Relaxed structures from a DFT study of GaMe3 adsorbed on fluorinated β-Ga2O3(010), with 2.9 terminal F and 8.7 bridging F per nm²

They can include metastable forms and reference structures, such as a clean host or a free molecule. Learned potentials proposed many of the starting structures, and made any amorphous part.

A slab (C3F32Ga49H9O56), relaxed in r2SCAN+rVV10 with the first 48 atoms held:
149
Lattice="11.595 0 0 -2.9132 11.8541 0 0 0 31" pbc="T T F"
F 0.421 1.846 5.002
F 6.207 1.847 5.006
F 2.45 10.017 5.001
F 8.243 10.016 5
F 1.438 5.93 5.186
F 7.235 5.929 5.186
F 4.337 5.929 5.371
F 10.134 5.93 5.371
Ga 0.072 5.023 6.224
Ga 5.868 5.022 6.224
Ga 2.802 6.839 6.224
Ga 8.6 6.838 6.224
F 1.545 0.019 6.572
F 7.342 0.02 6.572
Ga 1.179 1.976 6.566
Ga 6.975 1.976 6.567
O 1.456 3.825 6.609
F 4.438 3.794 6.647
O 7.253 3.825 6.608
F 10.237 3.793 6.646
O 1.418 8.035 6.608
O 7.216 8.034 6.609
F -1.565 8.067 6.646
F 4.232 8.066 6.645
Ga 1.692 9.885 6.566
Ga 7.489 9.884 6.566
F 1.327 11.842 6.574
F 7.125 11.844 6.573
O 0.003 5.939 7.832
O 2.871 5.923 7.832
O 5.801 5.938 7.832
O 8.669 5.922 7.832
O 2.711 2.022 7.922
O 8.508 2.022 7.923
Ga 2.882 4.02 7.894
Ga 8.68 4.019 7.893
Ga -0.009 7.841 7.893
Ga 5.79 7.84 7.894
O 0.161 9.838 7.921
O 5.959 9.839 7.92
Ga 4.268 1.071 8.055
Ga 10.066 1.071 8.054
O 0.104 1.823 8.086
O 5.9 1.823 8.087
O 2.77 10.037 8.085
O 8.567 10.038 8.085
Ga -1.396 10.79 8.053
Ga 4.402 10.79 8.053
Ga -0.045 4.843 9.313
Ga 5.769 4.836 9.308
Ga 2.904 7.029 9.303
Ga 8.713 7.012 9.317
O 4.159 3.964 9.37
O 9.952 3.952 9.371
O -1.285 7.905 9.371
O 4.515 7.899 9.368
O 7.327 3.822 9.473
O 1.539 3.854 9.462
O 1.341 8.035 9.469
O 7.135 8.01 9.462
O 4.254 0.086 9.614
O 10.07 0.054 9.58
Ga 7.137 1.822 9.577
Ga 1.345 1.862 9.556
Ga 1.538 10.029 9.575
Ga 7.327 10.004 9.56
O -1.397 11.812 9.577
O 4.413 11.766 9.623
O 0.054 5.893 10.829
O 2.816 6.013 10.848
O 8.605 5.959 10.834
Ga 8.77 4.039 10.89
Ga 2.975 4.097 10.865
O 5.855 5.855 10.852
Ga -0.109 7.814 10.89
Ga 5.701 7.776 10.865
O 2.792 2.1 11.012
O 8.588 2.056 10.991
O 0.079 9.803 10.985
O 5.887 9.771 11.01
Ga 10.166 1.075 11.118
O 5.995 1.888 11.111
O 0.162 1.988 11.064
O 8.511 9.885 11.068
O 2.68 9.96 11.108
Ga -1.492 10.794 11.116
Ga 4.358 1.07 11.198
Ga 4.315 10.788 11.226
Ga 2.794 7.083 12.34
O 4.211 4.13 12.362
O 10.011 4.133 12.368
Ga 5.873 4.809 12.359
Ga 0.028 4.912 12.368
Ga 8.624 6.944 12.372
O -1.357 7.716 12.369
O 4.458 7.747 12.35
Ga 1.427 1.939 12.54
O 7.429 3.893 12.514
O 1.595 3.976 12.471
O 1.21 7.944 12.487
O 7.07 7.896 12.473
O 1.457 0.038 12.593
Ga 7.242 1.824 12.626
Ga 7.247 9.94 12.551
Ga 1.422 10.01 12.613
O 7.247 11.844 12.602
O 4.287 0.076 12.764
O 4.389 11.766 12.802
F 5.71 2.159 13.742
F 2.882 9.63 13.749
O 8.694 2.097 13.841
F -0.099 2.21 13.791
Ga 3.055 4.05 13.798
F 2.771 5.993 13.849
Ga 5.599 7.854 13.799
O -0.033 9.745 13.83
F 8.778 9.683 13.792
O 2.748 2.246 13.923
Ga 8.93 3.938 13.877
F 0.098 5.929 13.89
F 5.884 5.902 13.865
F 8.556 5.916 13.888
Ga -0.275 7.906 13.875
O 5.921 9.653 13.913
Ga 10.131 0.938 14.202
Ga -1.419 10.941 14.193
Ga 4.098 1.058 14.371
Ga 4.569 10.838 14.489
F 0.062 0.028 15.036
F 2.676 0.011 15.266
F 9.085 0.008 15.349
F 3.853 4.385 15.412
F 4.756 7.533 15.395
F 9.608 4.126 15.477
F -0.911 7.728 15.493
F 4.923 1.078 15.904
H 2.733 10.441 16.212
C 3.787 10.701 16.249
H 2.176 7.582 16.334
H 1.574 5.92 16.478
H 6.537 5.397 16.578
Ga 4.109 6.016 16.62
H 4.353 9.909 16.743
H 3.918 11.634 16.788
C 2.3 6.637 16.864
C 5.795 5.481 17.373
H 5.698 4.508 17.855
H 2.08 6.808 17.918
H 6.149 6.207 18.104

A slab (C3F32Ga49H9O56), relaxed in r2SCAN+rVV10 with the first 48 atoms held:
149
Lattice="11.595 0 0 -2.9132 11.8541 0 0 0 31" pbc="T T F"
F 0.421 1.846 5.002
F 6.207 1.847 5.006
F 2.45 10.017 5.001
F 8.243 10.016 5
F 1.438 5.93 5.186
F 7.235 5.929 5.186
F 4.337 5.929 5.371
F 10.134 5.93 5.371
Ga 0.072 5.023 6.224
Ga 5.868 5.022 6.224
Ga 2.802 6.839 6.224
Ga 8.6 6.838 6.224
F 1.545 0.019 6.572
F 7.342 0.02 6.572
Ga 1.179 1.976 6.566
Ga 6.975 1.976 6.567
O 1.456 3.825 6.609
F 4.438 3.794 6.647
O 7.253 3.825 6.608
F 10.237 3.793 6.646
O 1.418 8.035 6.608
O 7.216 8.034 6.609
F -1.565 8.067 6.646
F 4.232 8.066 6.645
Ga 1.692 9.885 6.566
Ga 7.489 9.884 6.566
F 1.327 11.842 6.574
F 7.125 11.844 6.573
O 0.003 5.939 7.832
O 2.871 5.923 7.832
O 5.801 5.938 7.832
O 8.669 5.922 7.832
O 2.711 2.022 7.922
O 8.508 2.022 7.923
Ga 2.882 4.02 7.894
Ga 8.68 4.019 7.893
Ga -0.009 7.841 7.893
Ga 5.79 7.84 7.894
O 0.161 9.838 7.921
O 5.959 9.839 7.92
Ga 4.268 1.071 8.055
Ga 10.066 1.071 8.054
O 0.104 1.823 8.086
O 5.9 1.823 8.087
O 2.77 10.037 8.085
O 8.567 10.038 8.085
Ga -1.396 10.79 8.053
Ga 4.402 10.79 8.053
Ga -0.036 4.84 9.315
Ga 5.757 4.851 9.325
Ga 2.917 7.018 9.313
Ga 8.701 7.017 9.313
O 4.157 3.961 9.374
O 9.951 3.966 9.377
O -1.287 7.896 9.37
O 4.519 7.902 9.372
O 1.53 3.834 9.471
O 7.333 3.855 9.467
O 1.332 8.007 9.458
O 7.142 8.033 9.475
Ga 1.525 9.999 9.548
O 4.266 0.05 9.578
O 10.058 0.083 9.611
Ga 1.337 1.84 9.571
Ga 7.141 1.863 9.559
Ga 7.336 10.029 9.574
O -1.383 11.78 9.608
O 4.4 11.806 9.579
O 2.819 5.971 10.832
Ga 2.98 4.055 10.892
Ga 8.768 4.082 10.89
O 0.046 5.854 10.865
O 5.873 5.895 10.851
O 8.618 6.003 10.857
Ga -0.105 7.769 10.867
Ga 5.699 7.811 10.891
O 2.788 2.067 10.988
O 8.575 2.088 10.993
O 0.082 9.766 11.002
O 5.88 9.798 10.986
Ga 4.36 1.073 11.114
O 0.189 1.9 11.1
O 5.954 1.974 11.067
O 2.714 9.872 11.051
O 8.483 9.953 11.114
Ga 4.304 10.785 11.114
Ga 10.145 1.079 11.197
Ga -1.487 10.793 11.182
O 10.005 4.101 12.373
O 4.228 4.154 12.372
Ga 0.059 4.799 12.373
Ga 5.856 4.906 12.396
Ga 2.857 6.953 12.371
Ga 8.603 7.037 12.37
O 4.466 7.738 12.363
O -1.347 7.775 12.37
Ga 7.216 1.911 12.55
O 1.642 3.92 12.499
O 7.402 3.946 12.506
O 1.284 7.883 12.456
O 7.06 7.988 12.534
Ga 1.46 9.923 12.518
O 7.19 0.002 12.606
Ga 1.434 1.867 12.607
Ga 7.2 10.023 12.595
O 1.387 11.825 12.588
O 10.061 0.064 12.735
O -1.428 11.789 12.755
O 2.887 2.127 13.827
F -0.04 2.189 13.751
F 5.678 2.154 13.791
Ga -0.165 7.807 13.793
F 2.967 9.648 13.779
F 8.734 9.832 13.837
O 8.569 2.139 13.863
Ga 3.142 3.967 13.876
Ga 8.894 3.966 13.87
F 0.086 5.902 13.881
F 2.762 5.927 13.886
F 5.911 5.97 13.897
F 8.607 5.953 13.852
Ga 5.529 7.932 13.896
O 0.165 9.618 13.905
O 5.776 9.775 13.857
Ga 4.253 0.923 14.186
Ga 4.308 10.918 14.21
Ga -1.205 10.769 14.318
Ga 9.902 0.975 14.419
F 2.704 11.804 15.047
F 2.953 0.037 15.249
F -1.007 7.641 15.415
F 4.623 7.773 15.389
F 5.295 11.851 15.389
F 3.834 4.119 15.473
F 9.573 4.173 15.471
H 7.724 7.351 15.475
H 7.213 9.029 15.867
H 0.31 0.885 16.006
F -1.711 10.251 16.025
C 10.83 0.731 16.091
C 7.663 8.114 16.255
H 7.697 11.613 16.524
H 10.431 1.508 16.746
Ga 9.468 8.493 16.837
H 7.034 7.727 17.055
H 0.056 8.789 18.026
C -0.934 8.463 18.346
H -0.86 7.457 18.758
H -1.287 9.135 19.129

A slab (C3F32Ga49H9O56), relaxed in r2SCAN+rVV10 with the first 48 atoms held:
149
Lattice="11.595 0 0 -2.9132 11.8541 0 0 0 31" pbc="T T F"
F 0.421 1.846 5.002
F 6.207 1.847 5.006
F 2.45 10.017 5.001
F 8.243 10.016 5
F 1.438 5.93 5.186
F 7.235 5.929 5.186
F 4.337 5.929 5.371
F 10.134 5.93 5.371
Ga 0.072 5.023 6.224
Ga 5.868 5.022 6.224
Ga 2.802 6.839 6.224
Ga 8.6 6.838 6.224
F 1.545 0.019 6.572
F 7.342 0.02 6.572
Ga 1.179 1.976 6.566
Ga 6.975 1.976 6.567
O 1.456 3.825 6.609
F 4.438 3.794 6.647
O 7.253 3.825 6.608
F 10.237 3.793 6.646
O 1.418 8.035 6.608
O 7.216 8.034 6.609
F -1.565 8.067 6.646
F 4.232 8.066 6.645
Ga 1.692 9.885 6.566
Ga 7.489 9.884 6.566
F 1.327 11.842 6.574
F 7.125 11.844 6.573
O 0.003 5.939 7.832
O 2.871 5.923 7.832
O 5.801 5.938 7.832
O 8.669 5.922 7.832
O 2.711 2.022 7.922
O 8.508 2.022 7.923
Ga 2.882 4.02 7.894
Ga 8.68 4.019 7.893
Ga -0.009 7.841 7.893
Ga 5.79 7.84 7.894
O 0.161 9.838 7.921
O 5.959 9.839 7.92
Ga 4.268 1.071 8.055
Ga 10.066 1.071 8.054
O 0.104 1.823 8.086
O 5.9 1.823 8.087
O 2.77 10.037 8.085
O 8.567 10.038 8.085
Ga -1.396 10.79 8.053
Ga 4.402 10.79 8.053
Ga 5.756 4.843 9.32
Ga -0.037 4.853 9.322
Ga 2.908 7.011 9.323
Ga 8.707 7.016 9.313
O 4.15 3.966 9.38
O 9.955 3.968 9.376
O -1.287 7.904 9.37
O 4.516 7.885 9.376
O 1.532 3.849 9.469
O 7.331 3.844 9.472
O 1.34 8.023 9.472
O 7.13 8.006 9.461
O 4.264 0.075 9.601
O 10.058 0.052 9.576
Ga 1.349 1.852 9.557
Ga 7.134 1.852 9.572
Ga 1.536 10.02 9.57
Ga 7.328 9.997 9.55
O -1.393 11.792 9.595
O 4.409 11.797 9.592
O 8.615 5.988 10.848
Ga 2.969 4.072 10.897
Ga 8.773 4.07 10.889
O 0.054 5.895 10.856
O 5.852 5.85 10.869
O 2.809 5.991 10.865
Ga -0.105 7.81 10.875
Ga 5.69 7.766 10.891
O 2.78 2.074 10.987
O 8.588 2.087 10.986
O 0.092 9.788 11.002
O 5.878 9.772 10.974
Ga 10.15 1.076 11.11
O 0.173 1.937 11.074
O 5.979 1.944 11.105
O 2.699 9.934 11.087
O 8.507 9.88 11.064
Ga -1.488 10.777 11.145
Ga 4.36 1.084 11.164
Ga 4.313 10.791 11.151
O 4.211 4.081 12.384
O 10.001 4.145 12.372
Ga 5.839 4.84 12.404
Ga 0.046 4.871 12.38
Ga 2.823 7 12.399
Ga 8.62 7.007 12.368
O 4.452 7.742 12.369
O -1.343 7.776 12.376
O 1.602 3.936 12.487
O 7.401 3.904 12.547
O 7.043 7.915 12.479
O 1.279 7.974 12.528
Ga 7.201 9.94 12.508
Ga 1.421 1.874 12.553
Ga 7.24 1.876 12.597
Ga 1.47 10.021 12.602
O 7.238 11.846 12.593
O 4.328 0.058 12.691
O -1.464 11.8 12.687
O 4.411 11.835 12.662
F -0.137 2.249 13.749
Ga -0.185 7.926 13.817
F 8.693 9.617 13.785
O 5.868 9.694 13.849
F 2.98 9.764 13.782
O 2.754 2.106 13.852
F 5.732 2.064 13.872
O 8.675 2.112 13.855
Ga 3.08 3.943 13.871
Ga 8.912 3.959 13.878
F 2.765 5.916 13.878
F 5.892 5.924 13.894
F 0.089 5.972 13.867
F 8.591 5.955 13.868
Ga 5.539 7.865 13.884
O 0.033 9.781 13.903
Ga 10.108 0.959 14.182
Ga 4.201 0.986 14.34
Ga -1.525 10.796 14.278
Ga 4.581 10.914 14.296
F 0.055 0.147 15.003
F 6.124 11.797 15.278
F 3.835 4.071 15.443
F 4.698 7.757 15.415
F 9.595 4.18 15.473
F -0.9 7.65 15.473
F 3.54 11.641 15.493
H 7.837 7.45 15.585
H 7.352 9.117 16.026
C 3.852 0.368 16.132
F -1.465 10.236 16.056
H 1.167 11.168 16.251
H 2.816 0.581 16.395
C 7.811 8.195 16.385
H 4.506 0.947 16.783
Ga -1.96 8.536 16.929
H 7.206 7.795 17.197
H 0.257 8.792 18.07
C -0.729 8.474 18.408
H -0.657 7.461 18.804
H -1.055 9.137 19.21
